Relaxed surfaces of MoMgO3 (P-1)

Miller indices refer to the conventional cell with roughly a = 5.4 Å, b = 5.7 Å, c = 5.6 Å, alpha = 53.7°, beta = 52.8°, gamma = 53.9°. A slab's termination, or an adsorbate's site, needn't be the most stable one. Unless it was free, the lattice is the bulk crystal's, which may come from another functional.

A (111) slab (6 Mg, 6 Mo and 18 O atoms), relaxed in r2SCAN:
30
Lattice="4.8072 0 0 2.3119 4.383 0 0 0 28.941" pbc="T T F"
Mg 7.075 4.336 7.745
O 3.156 2.744 8.129
O 5.597 1.55 8.19
O 3.051 0.037 8.479
Mo 4.777 2.788 9.4
Mo 2.365 1.672 9.583
O 1.729 0.023 10.594
O 6.377 3.02 10.755
O 4.044 1.694 10.853
Mg 0.126 0.149 11.745
Mg 4.844 3.079 12.247
O 0.917 1.518 13.114
O 3.405 0.196 13.239
O 3.21 3.229 13.365
Mo 2.617 1.59 14.312
Mo 4.996 0.478 14.629
O 1.908 3.222 15.576
O 4.207 1.872 15.701
O 1.888 0.55 15.827
Mg 5.081 3.373 16.694
Mg 2.679 1.919 17.196
O 3.569 0.374 18.088
O 3.548 3.431 18.186
O 5.884 2.045 18.347
Mo 0.44 0.396 19.358
Mo 5.148 3.663 19.541
O 4.562 2.031 20.462
O 2.016 0.518 20.751
O 1.961 3.707 20.812
Mg 2.85 2.115 21.196

A (121) slab (8 Mg, 8 Mo and 24 O atoms), relaxed in r2SCAN:
40
Lattice="4.8072 0 0 -0.3385 7.432 0 0 0 26.2964" pbc="T T F"
O 0.499 2.468 7.337
O 2.866 3.748 8.034
O 1.777 0.075 8.173
Mo 2.172 1.974 8.53
Mg 2.025 5.482 8.524
Mo 4.595 3.013 8.917
O 0.306 4.972 9.245
Mg -0.229 7.015 9.163
O 3.885 1.235 9.482
O 1.374 2.37 10.222
O 2.921 5.984 10.21
O 0.427 7.079 11.048
O 3.906 3.449 11.059
Mg 4.665 1.407 11.39
Mo 4.487 5.266 11.438
Mg 2.271 2.797 11.977
Mo 2.126 6.314 11.952
O 3.045 0.748 12.333
O 1.386 4.532 12.382
O 0.752 1.845 13.128
O 3.717 5.587 13.168
O 3.083 2.9 13.914
O 1.423 6.684 13.963
Mo 2.343 1.118 14.344
Mg 2.198 4.635 14.32
Mo -0.018 2.166 14.859
Mg -0.196 6.025 14.906
O 4.042 0.353 15.248
O 0.563 3.983 15.238
O 1.547 1.448 16.087
O 3.094 5.062 16.075
O 0.584 6.197 16.814
Mg 4.698 0.417 17.134
O 4.162 2.46 17.051
Mo -0.126 4.419 17.38
Mg 2.444 1.95 17.772
Mo 2.297 5.458 17.767
O 2.692 7.357 18.123
O 1.603 3.684 18.263
O 3.97 4.963 18.959
